Relaxed surfaces of Ba4CeMn3O12 (R-3m)

Miller indices refer to the conventional cell with roughly a = 5.8 Å, c = 28.6 Å. A slab's termination, or an adsorbate's site, needn't be the most stable one. Unless it was free, the lattice is the bulk crystal's, which may come from another functional.

A (01-12) slab with H added as an adsorbate (8 Ba, 2 Ce, 1 H, 6 Mn and 24 O atoms, net moment 1 μB), relaxed in r2SCAN with the first 22 atoms held:
41
Lattice="5.8112 0 0 0 10.1287 0 0 0 24.7838" pbc="T T F"
O 0 8.987 6.824
Ba 2.906 9.268 6.984
Ba 0 6.433 7.717
O 1.65 4.155 7.779
O 4.161 4.155 7.779
O 2.906 6.739 7.848
O 1.642 1.435 8.137
O 4.169 1.435 8.137
Mn 2.906 2.759 8.095
Ce 0 0.001 8.586
Mn 2.906 5.098 8.763
O 1.583 8.662 9.325
O 4.229 8.662 9.325
Mn 2.906 7.402 9.715
O 2.906 3.368 9.79
O 1.623 5.955 9.904
O 4.188 5.955 9.904
Ba 0 3.469 9.953
O 0 0.727 10.735
Ba 2.906 0.692 10.821
O 2.906 7.737 11.547
Ba 0 7.772 11.461
Ba 2.928 4.918 12.207
O 4.551 2.518 12.344
O 1.317 2.479 12.394
O 0.081 4.998 12.381
Mn 0.001 1.086 12.586
O 4.453 9.973 12.927
O 1.277 9.851 13.009
Mn 0.014 3.461 13.443
Ce 2.98 8.555 13.693
O 4.682 7.223 14.18
O 5.792 1.731 14.415
O 4.491 4.342 14.445
Mn 5.781 5.714 14.431
Ba 2.926 2.122 14.573
O 1.239 4.303 14.567
O 1.442 6.968 14.812
H 2.103 6.385 15.214
Ba 0.016 9.468 15.391
O 3.032 9.688 15.452

A (01-12) slab with H added as an adsorbate (8 Ba, 2 Ce, 1 H, 6 Mn and 24 O atoms, net moment 1 μB), relaxed in r2SCAN with the first 22 atoms held:
41
Lattice="5.8112 0 0 0 10.1287 0 0 0 24.7838" pbc="T T F"
O 0 8.987 6.824
Ba 2.906 9.268 6.984
Ba 0 6.433 7.717
O 1.65 4.155 7.779
O 4.161 4.155 7.779
O 2.906 6.739 7.848
O 1.642 1.435 8.137
O 4.169 1.435 8.137
Mn 2.906 2.759 8.095
Ce 0 0.001 8.586
Mn 2.906 5.098 8.763
O 1.583 8.662 9.325
O 4.229 8.662 9.325
Mn 2.906 7.402 9.715
O 2.906 3.368 9.79
O 1.623 5.955 9.904
O 4.188 5.955 9.904
Ba 0 3.469 9.953
O 0 0.727 10.735
Ba 2.906 0.692 10.821
O 2.906 7.737 11.547
Ba 0 7.772 11.461
O 0.001 5.002 12.338
Ba 2.906 4.957 12.251
O 1.292 2.504 12.363
O 4.52 2.504 12.363
Mn 0 1.115 12.596
O 1.356 9.952 13.03
O 4.455 9.952 13.03
Mn 0 3.496 13.435
Ce 2.906 8.437 13.633
O 1.293 7.18 14.249
O 4.519 7.18 14.247
O 0 1.758 14.418
Mn 0.001 5.792 14.356
O 1.274 4.357 14.473
O 4.538 4.357 14.473
Ba 2.906 2.195 14.556
Ba 0 9.425 15.262
O 2.906 9.749 15.79
H 2.906 9.278 16.628

A (01-12) slab (8 Ba, 2 Ce, 6 Mn and 24 O atoms), relaxed in r2SCAN with the first 22 atoms held:
40
Lattice="5.8112 0 0 0 10.1287 0 0 0 24.7838" pbc="T T F"
O 0 8.987 6.824
Ba 2.906 9.268 6.984
Ba 0 6.433 7.717
O 1.65 4.155 7.779
O 4.161 4.155 7.779
O 2.906 6.739 7.848
O 1.642 1.435 8.137
O 4.169 1.435 8.137
Mn 2.906 2.759 8.095
Ce 0 0.001 8.586
Mn 2.906 5.098 8.763
O 1.583 8.662 9.325
O 4.229 8.662 9.325
Mn 2.906 7.402 9.715
O 2.906 3.368 9.79
O 1.623 5.955 9.904
O 4.188 5.955 9.904
Ba 0 3.469 9.953
O 0 0.727 10.735
Ba 2.906 0.692 10.821
O 2.906 7.737 11.547
Ba 0 7.772 11.461
Ba 2.906 4.995 12.33
O 1.283 2.509 12.378
O 4.529 2.509 12.378
O 0.001 5.097 12.492
Mn 0 1.061 12.566
O 1.323 9.93 12.957
O 4.488 9.931 12.957
Mn 0 3.365 13.518
Ce 2.906 8.463 13.696
O 1.264 7.029 14.147
O 4.548 7.029 14.144
Mn 0.001 5.705 14.187
O 0 1.725 14.434
O 1.256 4.308 14.503
O 4.556 4.308 14.503
Ba 2.906 2.032 14.566
Ba 0 9.325 15.298
O 2.906 9.604 15.457

A (01-12) slab (8 Ba, 2 Ce, 6 Mn and 24 O atoms), relaxed in HSE06+D4 with the first 22 atoms held:
40
Lattice="5.8112 0 0 0 10.1287 0 0 0 24.7838" pbc="T T F"
O 0 8.987 6.824
Ba 2.906 9.268 6.984
Ba 0 6.433 7.717
O 1.65 4.155 7.779
O 4.161 4.155 7.779
O 2.906 6.739 7.848
O 1.642 1.435 8.137
O 4.169 1.435 8.137
Mn 2.906 2.759 8.095
Ce 0 0.001 8.586
Mn 2.906 5.098 8.763
O 1.583 8.662 9.325
O 4.229 8.662 9.325
Mn 2.906 7.402 9.715
O 2.906 3.368 9.79
O 1.623 5.955 9.904
O 4.188 5.955 9.904
Ba 0 3.469 9.953
O 0 0.727 10.735
Ba 2.906 0.692 10.821
O 2.906 7.737 11.547
Ba 0 7.772 11.461
Ba 2.906 5.009 12.312
O 1.273 2.499 12.361
O 4.538 2.499 12.361
Mn 0 1.053 12.547
O 0 5.09 12.471
O 1.321 9.925 12.933
O 4.49 9.925 12.933
Mn 0 3.365 13.488
Ce 2.906 8.46 13.662
O 1.263 7.038 14.095
O 4.549 7.038 14.095
Mn 0 5.717 14.151
O 0 1.728 14.397
Ba 2.906 2.031 14.513
O 1.246 4.318 14.457
O 4.566 4.318 14.457
Ba 0 9.327 15.234
O 2.906 9.588 15.388

A (01-12) slab with H added as an adsorbate (8 Ba, 2 Ce, 1 H, 6 Mn and 24 O atoms, net moment 1 μB), relaxed in HSE06+D4 with the first 22 atoms held:
41
Lattice="5.8112 0 0 0 10.1287 0 0 0 24.7838" pbc="T T F"
O 0 8.987 6.824
Ba 2.906 9.268 6.984
Ba 0 6.433 7.717
O 1.65 4.155 7.779
O 4.161 4.155 7.779
O 2.906 6.739 7.848
O 1.642 1.435 8.137
O 4.169 1.435 8.137
Mn 2.906 2.759 8.095
Ce 0 0.001 8.586
Mn 2.906 5.098 8.763
O 1.583 8.662 9.325
O 4.229 8.662 9.325
Mn 2.906 7.402 9.715
O 2.906 3.368 9.79
O 1.623 5.955 9.904
O 4.188 5.955 9.904
Ba 0 3.469 9.953
O 0 0.727 10.735
Ba 2.906 0.692 10.821
O 2.906 7.737 11.547
Ba 0 7.772 11.461
Ba 2.906 4.957 12.217
O 1.283 2.489 12.345
O 4.529 2.49 12.345
O 0 4.979 12.298
Mn 0 1.105 12.576
O 1.357 9.94 13.005
O 4.454 9.941 13.005
Mn 0 3.492 13.4
Ce 2.906 8.436 13.6
O 1.298 7.196 14.207
O 4.514 7.196 14.206
Mn 0 5.806 14.312
O 0 1.754 14.38
O 1.265 4.365 14.423
O 4.547 4.365 14.423
Ba 2.906 2.217 14.51
Ba 0 9.431 15.205
O 2.906 9.75 15.726
H 2.9 9.314 16.579
